Relaxed structures from a DFT study of these cases:
- tetrakis(dimethylamido)hafnium adsorbed on a full inhibitor layer of butanethiol (bound by BuSH → C4H9S* + ½ H2; 5.9 per nm²) on bare Mo(110)
- the reaction Hf(NMe2)4 → C8H23HfN4* + H* (by C-H scission; Hf(NMe2)4 = tetrakis(dimethylamido)hafnium) at a full inhibitor layer of butanethiol (bound by BuSH → C4H9S* + ½ H2; 5.9 per nm²) on bare Mo(110)
- the reaction [C4H9S]* + Hf(NMe2)4 → NMe2* + [C4H9S]Hf(NMe2)3 (Hf(NMe2)4 = tetrakis(dimethylamido)hafnium) at a full inhibitor layer of butanethiol (bound by BuSH → C4H9S* + ½ H2; 5.9 per nm²) on bare Mo(110)
- the reaction Hf(NMe2)4 → Hf(NMe2)3* + NMe2* (Hf(NMe2)4 = tetrakis(dimethylamido)hafnium) at a full inhibitor layer of butanethiol (bound by BuSH → C4H9S* + ½ H2; 5.9 per nm²) on bare Mo(110)
- tetrakis(dimethylamido)hafnium adsorbed on a full inhibitor layer of butanethiol (bound by BuSH → C4H9S* + ½ H2; 5.9 per nm²), less one molecule per cell, on bare Mo(110)
- the reaction Hf(NMe2)4 → C8H23HfN4* + H* (by C-H scission; Hf(NMe2)4 = tetrakis(dimethylamido)hafnium) at a full inhibitor layer of butanethiol (bound by BuSH → C4H9S* + ½ H2; 5.9 per nm²), less one molecule per cell, on bare Mo(110)
- the reaction [C4H9S]* + Hf(NMe2)4 → NMe2* + [C4H9S]Hf(NMe2)3 (Hf(NMe2)4 = tetrakis(dimethylamido)hafnium) at a full inhibitor layer of butanethiol (bound by BuSH → C4H9S* + ½ H2; 5.9 per nm²), less one molecule per cell, on bare Mo(110)
- the reaction Hf(NMe2)4 → Hf(NMe2)3* + NMe2* (Hf(NMe2)4 = tetrakis(dimethylamido)hafnium) at a full inhibitor layer of butanethiol (bound by BuSH → C4H9S* + ½ H2; 5.9 per nm²), less one molecule per cell, on bare Mo(110)

They can include metastable forms and reference structures, such as a clean host or a free molecule. Learned potentials proposed many of the starting structures, and made any amorphous part.

A slab (C40H96HfMo88N4S8), relaxed in r2SCAN+rVV10 with the first 44 atoms held:
237
Lattice="12.9631 0 0 -6.1003 11.8623 0 0 0 35" pbc="T T F"
Mo 6.482 0 6
Mo 9.15 0.539 6
Mo 11.819 1.078 6
Mo 1.525 1.618 6
Mo 4.194 2.157 6
Mo 6.863 2.696 6
Mo 9.532 3.235 6
Mo -0.762 3.774 6
Mo 1.906 4.314 6
Mo 4.575 4.853 6
Mo 7.244 5.392 6
Mo -3.05 5.931 6
Mo -0.381 6.47 6
Mo 2.288 7.01 6
Mo 4.957 7.549 6
Mo 7.625 8.088 6
Mo -2.669 8.627 6
Mo 0 9.166 6
Mo 2.669 9.706 6
Mo 5.338 10.245 6
Mo -4.957 10.784 6
Mo -2.288 11.323 6
Mo 0 0 8.223
Mo 2.669 0.539 8.223
Mo 5.338 1.078 8.223
Mo 8.007 1.618 8.223
Mo 10.676 2.157 8.223
Mo 0.381 2.696 8.223
Mo 3.05 3.235 8.223
Mo 5.719 3.774 8.223
Mo 8.388 4.314 8.223
Mo -1.906 4.853 8.223
Mo 0.763 5.392 8.223
Mo 3.431 5.931 8.223
Mo 6.1 6.47 8.223
Mo 8.769 7.01 8.223
Mo -1.525 7.549 8.223
Mo 1.144 8.088 8.223
Mo 3.813 8.627 8.223
Mo 6.482 9.166 8.223
Mo -3.813 9.706 8.223
Mo -1.144 10.245 8.223
Mo 1.525 10.784 8.223
Mo 4.194 11.323 8.223
Mo 11.794 1.104 10.425
Mo 1.541 1.596 10.443
Mo 6.837 2.725 10.445
Mo 1.879 4.336 10.429
Mo 9.9 5.949 10.436
Mo -2.645 8.61 10.445
Mo 2.663 9.727 10.441
Mo 5.363 10.226 10.431
Mo -2.309 11.337 10.424
Mo 0.392 11.844 10.442
Mo 9.15 0.544 10.452
Mo 4.183 2.158 10.456
Mo 9.538 3.232 10.462
Mo -0.774 3.772 10.455
Mo 4.552 4.852 10.468
Mo 7.247 5.38 10.45
Mo -0.375 6.467 10.473
Mo 2.293 7.005 10.466
Mo 4.967 7.545 10.467
Mo 7.606 8.093 10.45
Mo 0.016 9.165 10.47
Mo -4.949 10.78 10.453
Mo 8.005 1.605 12.544
Mo -3.77 9.707 12.55
Mo -0.005 0.026 12.557
Mo 5.331 1.034 12.563
Mo 0.382 2.655 12.574
Mo 3.056 3.245 12.585
Mo -1.932 4.806 12.569
Mo 6.132 6.499 12.591
Mo 8.794 6.972 12.64
Mo 1.132 8.057 12.62
Mo 3.86 8.657 12.571
Mo -1.12 10.232 12.587
Mo 4.232 11.281 12.579
Mo 10.654 2.136 12.719
Mo 5.762 3.728 12.724
Mo 8.384 4.334 12.655
Mo 0.792 5.403 12.668
Mo 3.383 5.883 12.669
Mo -1.546 7.556 12.706
Mo 6.524 9.183 12.717
Mo 2.664 0.516 12.776
Mo 1.548 10.802 12.752
S -5.054 10.738 14.35
S 9.184 0.567 14.355
S 4.066 2.062 14.382
S -0.499 4.034 14.355
S 4.574 7.227 14.355
S 0.214 9.547 14.454
S 7.234 3.77 14.748
S -2.858 6.799 14.692
H 7.329 6.1 15.45
H -2.826 9.078 15.54
H 0.861 1.285 15.837
C 7.039 5.169 15.945
H 0.206 11.441 15.875
H 4.282 3.807 15.955
C -3.114 8.115 15.973
C 3.988 2.765 16.105
C 0.036 10.386 16.107
C 9.121 0.719 16.203
C -0.449 4.327 16.181
H 5.974 5.222 16.181
H 0.645 6.175 16.172
C 4.169 7.357 16.152
H 3.097 7.572 16.175
H 8.771 8.137 16.169
C -5.307 11.045 16.168
H 2.399 0.574 16.288
H 9.891 2.714 16.296
H 1.658 4.748 16.28
H 4.773 9.398 16.288
H 6.577 10.97 16.317
H 8.085 0.997 16.417
H 2.929 2.742 16.373
H -1.41 4.796 16.409
H -1.018 10.267 16.371
C 1.327 0.556 16.513
H 11.112 1.463 16.522
H -0.418 3.334 16.635
C 0.716 5.183 16.636
H 4.342 6.38 16.611
H 6.06 8.251 16.626
H 3.219 11.58 16.596
H -4.805 10.239 16.708
C 10.08 1.744 16.769
H 5.897 2.081 16.787
C 4.994 8.45 16.797
H 1.987 9.905 16.862
H 8.914 4.946 16.96
H -1.258 7.782 16.991
C 4.858 2.083 17.137
C 7.846 4.923 17.207
C -2.329 7.786 17.228
C 0.947 9.89 17.208
H 4.558 1.035 17.257
H 0.717 8.845 17.447
H 7.633 3.915 17.588
H -2.571 6.766 17.554
H 7.77 6.952 17.927
C 1.099 0.954 17.97
H -2.401 9.781 18.029
H 1.322 2.024 18.076
H 0.036 0.839 18.215
C 0.726 5.296 18.161
H 0.958 11.807 18.175
C 9.896 1.848 18.285
H 5.092 3.852 18.331
C 7.529 5.947 18.294
H 1.97 7.069 18.289
C 4.72 8.576 18.291
H 2.862 5.557 18.418
H 3.65 8.739 18.445
C -2.611 8.76 18.366
H 8.841 2.064 18.49
C 4.756 2.817 18.474
H 10.586 3.891 18.498
H -0.2 5.782 18.492
H 6.447 5.944 18.474
H 5.284 10.664 18.465
C 0.787 10.763 18.453
H 0.71 4.29 18.596
H -3.685 8.738 18.593
H 3.009 0.288 18.744
H 10.097 0.871 18.742
C 1.93 6.056 18.696
H -1.138 2.686 18.835
H 3.701 2.878 18.77
H 4.954 7.627 18.786
H 6.59 9.536 18.823
H -0.254 10.71 18.791
C 10.763 2.911 18.945
C 5.514 9.702 18.935
H -4.377 10.959 18.907
C 1.944 0.164 18.959
H 6.617 2.088 19.319
H 2.764 10.536 19.309
H -0.744 8.44 19.424
H 9.345 5.707 19.457
C 5.559 2.164 19.588
C 8.263 5.681 19.601
C -1.817 8.461 19.63
C 1.72 10.388 19.595
H 5.197 1.155 19.798
H 1.905 6.135 19.786
H 1.6 9.341 19.884
H 1.773 0.485 19.989
H 10.548 2.989 20.014
H 8.01 4.693 19.996
H -2.092 7.488 20.045
H 5.298 9.791 20.002
H 1.533 2.748 20.387
H 8.01 6.423 20.362
H -1.998 9.219 20.399
H 5.493 2.739 20.515
H 1.531 11.003 20.477
H -4.58 9.114 20.829
H 7.465 10.595 21.131
H -0.409 1.453 21.276
H 3.038 2.759 21.317
C 1.949 2.762 21.407
C -4.986 9.765 21.619
H 6.3 0.5 21.915
H 1.645 3.718 21.862
N 1.497 1.628 22.18
H 7.225 9.173 22.167
C 0.052 1.583 22.269
H -0.653 10.85 22.26
H -2.781 8.484 22.544
N -3.951 10.254 22.498
H -0.366 2.502 22.708
C -0.369 11.817 22.682
H 5.396 2.628 22.849
H -0.277 0.744 22.893
N 4.559 0.693 23.088
Hf 2.588 0.244 23.207
C -3.295 9.18 23.222
H 0.315 11.635 23.525
C 4.88 2.01 23.599
H -4.007 8.595 23.824
H 3.967 2.552 23.885
H -2.54 9.579 23.912
H 5.523 1.966 24.491
H 7.145 10.933 24.682
N 1.992 0.197 25.165
C -5.351 11.419 25.544
H 0.024 0.273 25.959
H 3.605 1.234 26.022
C 2.65 0.787 26.308
H -5.19 10.642 26.308
H 2.039 1.575 26.776
H 2.857 0.037 27.087

A slab (C32H72Mo88S8), relaxed in r2SCAN+rVV10 with the first 44 atoms held:
200
Lattice="12.9631 0 0 -6.1003 11.8623 0 0 0 27.5" pbc="T T F"
Mo 6.482 0 6
Mo 9.15 0.539 6
Mo 11.819 1.078 6
Mo 1.525 1.618 6
Mo 4.194 2.157 6
Mo 6.863 2.696 6
Mo 9.532 3.235 6
Mo -0.762 3.774 6
Mo 1.906 4.314 6
Mo 4.575 4.853 6
Mo 7.244 5.392 6
Mo -3.05 5.931 6
Mo -0.381 6.47 6
Mo 2.288 7.01 6
Mo 4.957 7.549 6
Mo 7.625 8.088 6
Mo -2.669 8.627 6
Mo 0 9.166 6
Mo 2.669 9.706 6
Mo 5.338 10.245 6
Mo -4.957 10.784 6
Mo -2.288 11.323 6
Mo 0 0 8.223
Mo 2.669 0.539 8.223
Mo 5.338 1.078 8.223
Mo 8.007 1.618 8.223
Mo 10.676 2.157 8.223
Mo 0.381 2.696 8.223
Mo 3.05 3.235 8.223
Mo 5.719 3.774 8.223
Mo 8.388 4.314 8.223
Mo -1.906 4.853 8.223
Mo 0.763 5.392 8.223
Mo 3.431 5.931 8.223
Mo 6.1 6.47 8.223
Mo 8.769 7.01 8.223
Mo -1.525 7.549 8.223
Mo 1.144 8.088 8.223
Mo 3.813 8.627 8.223
Mo 6.482 9.166 8.223
Mo -3.813 9.706 8.223
Mo -1.144 10.245 8.223
Mo 1.525 10.784 8.223
Mo 4.194 11.323 8.223
Mo 11.791 1.099 10.429
Mo 1.542 1.606 10.447
Mo 6.843 2.723 10.45
Mo 1.872 4.332 10.423
Mo -3.057 5.96 10.441
Mo 2.313 6.987 10.413
Mo 7.615 8.099 10.446
Mo 2.651 9.708 10.438
Mo 5.354 10.223 10.433
Mo -2.296 11.336 10.439
Mo 0.398 11.846 10.436
Mo 9.143 0.538 10.46
Mo 4.189 2.161 10.46
Mo 9.54 3.236 10.478
Mo -0.787 3.763 10.468
Mo 4.557 4.847 10.457
Mo 7.238 5.387 10.473
Mo -0.382 6.474 10.475
Mo 4.979 7.548 10.464
Mo -2.655 8.615 10.459
Mo 0.007 9.163 10.456
Mo -4.946 10.786 10.452
Mo 5.328 1.055 12.566
Mo 7.987 1.605 12.559
Mo 0.39 2.689 12.587
Mo 3.052 3.256 12.612
Mo -1.894 4.836 12.617
Mo 0.82 5.404 12.596
Mo 3.412 5.875 12.591
Mo 6.102 6.467 12.599
Mo 8.814 6.987 12.621
Mo 1.189 8.045 12.585
Mo 3.831 8.588 12.583
Mo -3.801 9.695 12.565
Mo -1.139 10.264 12.564
Mo 4.223 11.297 12.563
Mo 6.846 11.861 12.556
Mo 5.754 3.769 12.739
Mo 8.382 4.336 12.655
Mo 6.514 9.18 12.716
Mo 2.644 0.521 12.769
Mo 10.63 2.111 12.754
Mo -1.497 7.551 12.763
Mo 1.53 10.771 12.762
S 9.002 0.364 14.359
S 4.002 1.978 14.376
S -1.004 3.471 14.393
S 0.156 9.25 14.366
S -4.87 11 14.402
S 5.192 8.063 14.493
S 7.204 3.764 14.734
S -2.852 6.672 14.651
H 2.252 7.818 15.543
H 7.372 6.051 15.566
H 5.199 10.137 15.693
H -2.56 8.822 15.753
H 1.068 0.919 15.941
C 7.028 5.108 15.999
H 0.873 6.885 16.036
C 5.061 9.106 16.036
H 3.994 3.543 16.146
H -1.082 5.1 16.086
C -2.975 7.864 16.078
C -5.067 11.703 16.117
C 8.833 0.197 16.197
C 3.929 2.452 16.172
C -1.067 4.013 16.166
H 5.96 5.199 16.222
C 0.604 9.012 16.171
C 1.461 7.772 16.304
H -4.045 7.998 16.261
H 7.784 0.416 16.417
H 4.024 8.988 16.358
H 2.938 11.007 16.407
H 6.88 11.441 16.424
H 2.931 2.173 16.515
H 1.03 3.692 16.483
H 1.139 9.917 16.456
H 10.795 0.979 16.571
H 5.995 2.066 16.553
H 10.928 3.688 16.551
H -0.331 8.966 16.728
H -3.03 11.42 16.722
H 9.49 2.143 16.78
H 7.051 8.89 16.803
H 3.888 6.62 16.935
C 9.775 1.101 16.961
C 5.028 1.849 17.02
C 0.086 3.54 17.022
H 8.888 4.667 16.954
H 4.929 0.758 17.052
H -1.216 7.112 17.055
C 6.021 8.715 17.136
C -4.036 11.252 17.127
H 0.001 2.466 17.215
C 7.826 4.711 17.227
C -2.267 7.3 17.298
H 5.936 7.642 17.332
H -4.123 10.175 17.296
H 2.606 5.502 17.364
H 7.545 3.694 17.525
H -2.691 6.321 17.548
C 3.094 6.433 17.662
C 2.095 7.584 17.678
H 2.596 8.511 17.982
H 0.311 5.369 18.117
H 7.963 6.656 18.137
H -1.983 9.211 18.244
H 5.828 10.565 18.22
H 2.001 1.215 18.253
C 0.112 4.316 18.34
C 1.897 0.143 18.446
C 4.991 2.422 18.436
H 5.099 3.513 18.379
C 7.64 5.647 18.414
H 1.322 7.403 18.433
C 5.743 9.491 18.421
C 9.742 0.791 18.455
C -2.355 8.216 18.512
H 6.571 5.725 18.65
H 3.552 6.276 18.642
H 3.901 11.601 18.606
H 4.702 9.32 18.717
H 0.873 0.004 18.814
H 8.719 0.901 18.825
H -0.884 4.291 18.795
H -3.409 8.352 18.775
H 11.715 1.551 18.933
H 4.008 2.236 18.88
H 2.135 3.757 18.887
H 7.064 2.108 18.953
H 10.418 2.729 19.14
H -2.187 11.642 19.157
C 10.68 1.675 19.262
C 6.076 1.847 19.334
C 1.138 3.791 19.333
H 7.71 9.289 19.305
H 6.019 0.757 19.378
H 9.468 5.064 19.419
H -0.528 7.588 19.494
C -3.214 11.583 19.524
C 8.404 5.177 19.644
C 6.666 9.114 19.572
H 0.886 2.779 19.659
C -1.592 7.691 19.72
H 6.563 8.057 19.828
H -3.389 10.554 19.844
H 8.037 4.205 19.984
H -1.959 6.708 20.022
H 1.193 4.423 20.222
H 10.638 1.442 20.328
H 2.811 0.362 20.405
H 6 2.229 20.355
H 8.313 5.88 20.475
H 6.449 9.702 20.466
H -1.686 8.362 20.576

A slab (C40H96HfMo88N4S8), relaxed in r2SCAN+rVV10 with the first 44 atoms held:
237
Lattice="12.9631 0 0 -6.1003 11.8623 0 0 0 35" pbc="T T F"
Mo 6.482 0 6
Mo 9.15 0.539 6
Mo 11.819 1.078 6
Mo 1.525 1.618 6
Mo 4.194 2.157 6
Mo 6.863 2.696 6
Mo 9.532 3.235 6
Mo -0.762 3.774 6
Mo 1.906 4.314 6
Mo 4.575 4.853 6
Mo 7.244 5.392 6
Mo -3.05 5.931 6
Mo -0.381 6.47 6
Mo 2.288 7.01 6
Mo 4.957 7.549 6
Mo 7.625 8.088 6
Mo -2.669 8.627 6
Mo 0 9.166 6
Mo 2.669 9.706 6
Mo 5.338 10.245 6
Mo -4.957 10.784 6
Mo -2.288 11.323 6
Mo 0 0 8.223
Mo 2.669 0.539 8.223
Mo 5.338 1.078 8.223
Mo 8.007 1.618 8.223
Mo 10.676 2.157 8.223
Mo 0.381 2.696 8.223
Mo 3.05 3.235 8.223
Mo 5.719 3.774 8.223
Mo 8.388 4.314 8.223
Mo -1.906 4.853 8.223
Mo 0.763 5.392 8.223
Mo 3.431 5.931 8.223
Mo 6.1 6.47 8.223
Mo 8.769 7.01 8.223
Mo -1.525 7.549 8.223
Mo 1.144 8.088 8.223
Mo 3.813 8.627 8.223
Mo 6.482 9.166 8.223
Mo -3.813 9.706 8.223
Mo -1.144 10.245 8.223
Mo 1.525 10.784 8.223
Mo 4.194 11.323 8.223
Mo 11.79 1.097 10.425
Mo 1.549 1.599 10.444
Mo 6.837 2.719 10.439
Mo 1.883 4.343 10.449
Mo 7.259 5.374 10.435
Mo -3.057 5.957 10.433
Mo 4.969 7.549 10.444
Mo 7.602 8.093 10.445
Mo 2.645 9.723 10.429
Mo 5.354 10.224 10.432
Mo -2.303 11.339 10.426
Mo 0.39 11.847 10.44
Mo 9.145 0.543 10.459
Mo 4.187 2.161 10.461
Mo 9.546 3.229 10.471
Mo -0.778 3.764 10.453
Mo 4.552 4.861 10.467
Mo -0.379 6.474 10.479
Mo 2.304 6.995 10.457
Mo -2.662 8.617 10.471
Mo 0.007 9.161 10.465
Mo -4.954 10.775 10.458
Mo 7.997 1.606 12.548
Mo 3.805 8.645 12.549
Mo 5.313 1.06 12.575
Mo 0.378 2.648 12.552
Mo 8.391 4.328 12.644
Mo -1.895 4.829 12.567
Mo 0.797 5.379 12.648
Mo 6.143 6.461 12.562
Mo 8.814 6.973 12.636
Mo 1.155 8.059 12.613
Mo -3.814 9.683 12.567
Mo -1.132 10.249 12.567
Mo 4.227 11.296 12.573
Mo 6.838 11.833 12.56
Mo 3.065 3.244 12.665
Mo 5.794 3.761 12.687
Mo 3.455 5.933 12.685
Mo -1.528 7.55 12.744
Mo 6.475 9.135 12.732
Mo 2.631 0.501 12.757
Mo 10.649 2.116 12.777
Mo 1.525 10.799 12.764
H 2.425 4.778 13.786
S -0.903 3.57 14.349
S 9.067 0.458 14.361
S 3.954 1.88 14.4
S 4.963 7.6 14.353
S 0.171 9.424 14.399
S -4.875 11.067 14.434
S 7.194 3.691 14.715
S -2.87 6.715 14.691
H 7.324 5.981 15.526
H -2.797 8.953 15.651
H 4.904 10.061 15.698
H 1.15 1.127 15.845
H 0.56 5.635 15.872
H 1.424 4.116 15.988
C 7.002 5.035 15.972
C -3.137 7.982 16.022
C 0.942 0.075 16.066
H 4.109 3.483 16.126
C 8.916 0.546 16.212
C 3.925 2.406 16.181
C -0.699 3.915 16.152
H 5.931 5.101 16.194
C 4.922 7.98 16.183
H 8.744 8.044 16.181
H 6.471 9.444 16.178
C 0.153 9.928 16.193
H 0.395 10.993 16.173
H 6.733 11.832 16.245
H 7.908 0.926 16.393
H 9.884 2.439 16.381
C 0.582 4.678 16.41
C 5.402 9.397 16.418
H 2.904 2.247 16.538
H -1.589 4.477 16.451
H 3.878 7.837 16.474
H -0.885 9.817 16.516
H 10.961 1.065 16.576
H 5.939 1.828 16.588
H 2.106 9.161 16.636
H 2.891 11.378 16.57
H -0.69 2.944 16.651
H 5.541 7.231 16.68
C 9.964 1.444 16.831
C 4.952 1.713 17.049
H 8.866 4.658 16.956
H -3.27 11.467 16.958
H 4.744 0.638 17.098
H -1.335 7.478 17.07
H 0.797 8.086 17.086
C 1.1 9.14 17.072
C 7.799 4.684 17.214
C -4.335 11.389 17.206
C -2.409 7.545 17.281
H -4.543 10.32 17.318
H 7.536 3.668 17.536
H -2.726 6.529 17.548
H 2.391 6.37 17.598
C 5.161 9.908 17.836
H 2.974 4.737 17.912
C 0.815 4.913 17.9
H 5.483 10.954 17.886
H 4.085 9.918 18.038
H 7.879 6.658 18.069
C 2.205 5.466 18.182
H -2.315 9.486 18.2
C 9.802 1.536 18.348
H 0.047 5.596 18.288
H 1.689 1.312 18.413
H 5.259 3.36 18.394
H 0.677 3.966 18.439
C 7.565 5.652 18.367
C 1.478 0.24 18.526
C 4.955 2.308 18.455
C -2.649 8.477 18.46
C 1.129 9.697 18.496
H 1.589 10.693 18.481
H 8.827 1.98 18.568
H 6.488 5.719 18.563
H -3.728 8.557 18.636
H 0.407 0.165 18.745
H 10.901 3.383 18.661
H 6.951 9.054 18.712
H 9.782 0.525 18.773
H 3.928 2.312 18.839
H 0.099 9.852 18.84
H 11.878 1.931 18.856
C 5.877 9.11 18.917
C 10.887 2.357 19.035
H 5.502 8.085 18.976
H 6.89 1.549 19.065
H 2.334 5.723 19.236
H 2.878 8.577 19.159
C 5.859 1.561 19.424
H 5.545 0.52 19.535
H 9.367 5.144 19.462
C 1.859 8.797 19.486
H -2.753 11.604 19.513
C 8.291 5.23 19.638
H -0.896 7.848 19.56
H 1.348 7.838 19.595
C -1.962 8.014 19.734
C -3.829 11.531 19.694
H -4.066 10.477 19.845
H 4.594 5.968 19.878
H 5.745 9.567 19.901
H 7.939 4.251 19.978
H 10.727 2.397 20.115
H -2.389 7.074 20.088
H 5.854 2.021 20.416
H 2.584 2.511 20.398
H 8.14 5.944 20.452
H -2.058 8.747 20.539
H 1.924 9.254 20.476
H 2.053 0.193 20.625
H 1.56 3.929 20.635
H 4.22 4.394 20.6
C 4.629 5.385 20.807
H -0.907 5.559 20.942
H 0.93 2.325 21.016
C 1.833 2.952 21.066
H 5.681 5.272 21.094
H 5.07 7.768 21.562
H 0.096 7.799 21.747
N 3.877 6.047 21.864
H -0.609 4.15 21.973
C -0.707 5.238 21.973
C 4.29 7.296 22.148
N 2.329 3.106 22.42
H 3.527 1.37 22.454
N 0.486 5.855 22.512
H -1.593 5.492 22.572
C 0.345 7.289 22.686
Hf 2.305 5.06 22.893
C 2.728 1.861 23.028
H 3.824 7.836 22.963
H 1.889 1.153 23.088
H 1.282 7.73 23.051
H -0.439 7.531 23.418
H 3.093 2.036 24.041
H 4.615 4.53 24.368
N 2.744 5.373 24.838
C 4.081 4.963 25.225
H 4.682 5.811 25.582
H 1.016 6.274 25.592
C 2.011 5.978 25.926
H 4.063 4.204 26.02
H 2.524 6.871 26.312
H 1.892 5.283 26.769

A slab (C40H96HfMo88N4S8, net moment 1 μB), relaxed in r2SCAN+rVV10 with the first 44 atoms held:
237
Lattice="12.9631 0 0 -6.1003 11.8623 0 0 0 35" pbc="T T F"
Mo 6.482 0 6
Mo 9.15 0.539 6
Mo 11.819 1.078 6
Mo 1.525 1.618 6
Mo 4.194 2.157 6
Mo 6.863 2.696 6
Mo 9.532 3.235 6
Mo -0.762 3.774 6
Mo 1.906 4.314 6
Mo 4.575 4.853 6
Mo 7.244 5.392 6
Mo -3.05 5.931 6
Mo -0.381 6.47 6
Mo 2.288 7.01 6
Mo 4.957 7.549 6
Mo 7.625 8.088 6
Mo -2.669 8.627 6
Mo 0 9.166 6
Mo 2.669 9.706 6
Mo 5.338 10.245 6
Mo -4.957 10.784 6
Mo -2.288 11.323 6
Mo 0 0 8.223
Mo 2.669 0.539 8.223
Mo 5.338 1.078 8.223
Mo 8.007 1.618 8.223
Mo 10.676 2.157 8.223
Mo 0.381 2.696 8.223
Mo 3.05 3.235 8.223
Mo 5.719 3.774 8.223
Mo 8.388 4.314 8.223
Mo -1.906 4.853 8.223
Mo 0.763 5.392 8.223
Mo 3.431 5.931 8.223
Mo 6.1 6.47 8.223
Mo 8.769 7.01 8.223
Mo -1.525 7.549 8.223
Mo 1.144 8.088 8.223
Mo 3.813 8.627 8.223
Mo 6.482 9.166 8.223
Mo -3.813 9.706 8.223
Mo -1.144 10.245 8.223
Mo 1.525 10.784 8.223
Mo 4.194 11.323 8.223
Mo 11.79 1.097 10.425
Mo 1.549 1.599 10.443
Mo 6.837 2.72 10.439
Mo 1.883 4.343 10.448
Mo 7.258 5.374 10.434
Mo -3.057 5.957 10.433
Mo 4.97 7.55 10.444
Mo 7.602 8.093 10.445
Mo 2.645 9.723 10.43
Mo 5.354 10.224 10.432
Mo -2.303 11.338 10.426
Mo 0.391 11.846 10.44
Mo 9.145 0.543 10.459
Mo 4.187 2.161 10.46
Mo 9.546 3.229 10.472
Mo -0.778 3.764 10.454
Mo 4.551 4.861 10.467
Mo -0.379 6.474 10.48
Mo 2.305 6.995 10.456
Mo -2.661 8.617 10.469
Mo 0.007 9.162 10.465
Mo -4.954 10.775 10.458
Mo 7.996 1.606 12.549
Mo 5.313 1.06 12.575
Mo 0.378 2.648 12.552
Mo 8.39 4.328 12.645
Mo -1.895 4.83 12.571
Mo 0.797 5.381 12.647
Mo 6.141 6.461 12.562
Mo 8.811 6.974 12.633
Mo 1.155 8.06 12.613
Mo 3.804 8.645 12.551
Mo -3.815 9.684 12.568
Mo -1.132 10.25 12.567
Mo 4.227 11.295 12.573
Mo 6.837 11.834 12.559
Mo 3.063 3.245 12.665
Mo 5.793 3.761 12.686
Mo 3.454 5.934 12.683
Mo -1.527 7.551 12.744
Mo 6.476 9.136 12.733
Mo 2.631 0.502 12.756
Mo 10.648 2.116 12.778
Mo 1.525 10.8 12.765
H 2.424 4.778 13.784
S -0.905 3.564 14.349
S 9.068 0.459 14.361
S 3.954 1.879 14.398
S 4.97 7.606 14.355
S 0.172 9.42 14.399
S -4.873 11.069 14.433
S 7.193 3.687 14.713
S -2.873 6.71 14.683
H 7.319 5.975 15.527
H -2.793 8.942 15.654
H 4.921 10.061 15.704
H 1.148 1.121 15.852
H 0.581 5.619 15.87
H 1.428 4.09 15.982
C 6.996 5.029 15.971
C -3.134 7.97 16.022
C 0.944 0.068 16.068
H 4.12 3.466 16.136
C 8.921 0.542 16.212
C 3.932 2.39 16.182
C -0.696 3.911 16.15
H 5.924 5.094 16.189
C 4.932 7.978 16.186
H 8.747 8.032 16.183
H 6.485 9.438 16.191
C 0.162 9.9 16.199
H 0.398 10.966 16.191
H 6.735 11.82 16.248
H 7.911 0.919 16.395
H 9.883 2.438 16.381
H -1.58 4.483 16.448
C 0.593 4.66 16.406
C 5.414 9.394 16.425
H 2.911 2.232 16.54
H 3.889 7.834 16.478
H -0.873 9.781 16.526
H 10.964 1.066 16.575
H 5.945 1.804 16.583
H -0.698 2.941 16.65
H 2.12 9.132 16.613
H 2.898 11.374 16.566
H 5.552 7.227 16.678
C 9.967 1.443 16.831
C 4.957 1.685 17.042
H 8.857 4.651 16.961
H -3.267 11.46 16.959
H 4.748 0.61 17.076
H -1.333 7.452 17.065
H 0.818 8.052 17.072
C 1.119 9.107 17.061
C 7.789 4.678 17.215
C -4.332 11.379 17.206
C -2.407 7.525 17.277
H -4.537 10.309 17.315
H 7.524 3.662 17.538
H -2.729 6.51 17.543
H 2.424 6.327 17.588
C 5.169 9.903 17.844
H 2.988 4.688 17.912
C 0.831 4.89 17.897
H 5.49 10.949 17.894
H 4.091 9.913 18.041
H 7.86 6.655 18.064
C 2.227 5.427 18.177
H -2.308 9.465 18.199
C 9.806 1.534 18.348
H 0.071 5.579 18.288
H 1.688 1.298 18.419
H 5.257 3.315 18.412
H 0.685 3.943 18.433
C 7.552 5.647 18.366
C 1.48 0.225 18.528
C 4.959 2.26 18.456
C -2.642 8.455 18.459
C 1.166 9.656 18.489
H 1.631 10.649 18.472
H 8.831 1.978 18.57
H 6.475 5.709 18.567
H -3.72 8.535 18.638
H 0.408 0.147 18.746
H 10.899 3.385 18.666
H 6.955 9.057 18.733
H 9.788 0.523 18.773
H 11.884 1.935 18.848
H 3.933 2.253 18.843
H 0.141 9.816 18.844
C 5.88 9.106 18.928
H 6.898 1.492 19.044
C 10.892 2.356 19.033
H 5.51 8.079 18.983
H 2.905 8.499 19.113
H 2.359 5.687 19.23
C 5.869 1.503 19.411
H 5.554 0.461 19.513
H 9.359 5.147 19.455
C 1.901 8.747 19.465
H -2.751 11.588 19.513
C 8.284 5.233 19.635
H -0.884 7.828 19.553
H 1.37 7.801 19.598
C -1.95 7.99 19.729
C -3.827 11.514 19.694
H -4.064 10.459 19.843
H 4.594 5.995 19.913
H 5.737 9.559 19.912
H 7.934 4.257 19.984
H 10.739 2.389 20.114
H -2.371 7.046 20.08
H 5.872 1.952 20.407
H 2.583 2.518 20.403
H 8.136 5.952 20.445
H 2.004 9.21 20.449
H -2.048 8.719 20.537
H 2.054 0.174 20.625
H 1.557 3.936 20.638
H 4.237 4.404 20.599
C 4.623 5.398 20.834
H 0.919 2.329 20.994
C 1.822 2.955 21.064
H 5.675 5.295 21.132
H -0.988 5.501 21.057
H 4.992 7.797 21.617
H 0.059 7.771 21.725
N 3.839 6.021 21.889
H -0.611 4.12 22.101
C -0.733 5.206 22.085
C 4.229 7.296 22.2
N 2.295 3.097 22.427
H 3.465 1.341 22.479
N 0.469 5.859 22.557
H -1.597 5.452 22.72
C 0.311 7.295 22.681
Hf 2.293 5.052 22.916
C 2.662 1.844 23.037
H 1.239 7.758 23.037
H 3.758 7.806 23.03
H 1.811 1.148 23.079
H -0.482 7.552 23.4
H 3.01 2.01 24.058
H 4.609 4.543 24.481
N 2.703 5.348 24.873
C 4.035 4.974 25.31
H 0.935 6.226 25.565
H 4.602 5.841 25.678
C 1.924 5.948 25.932
H 4.006 4.226 26.116
H 2.41 6.852 26.329
H 1.789 5.257 26.776
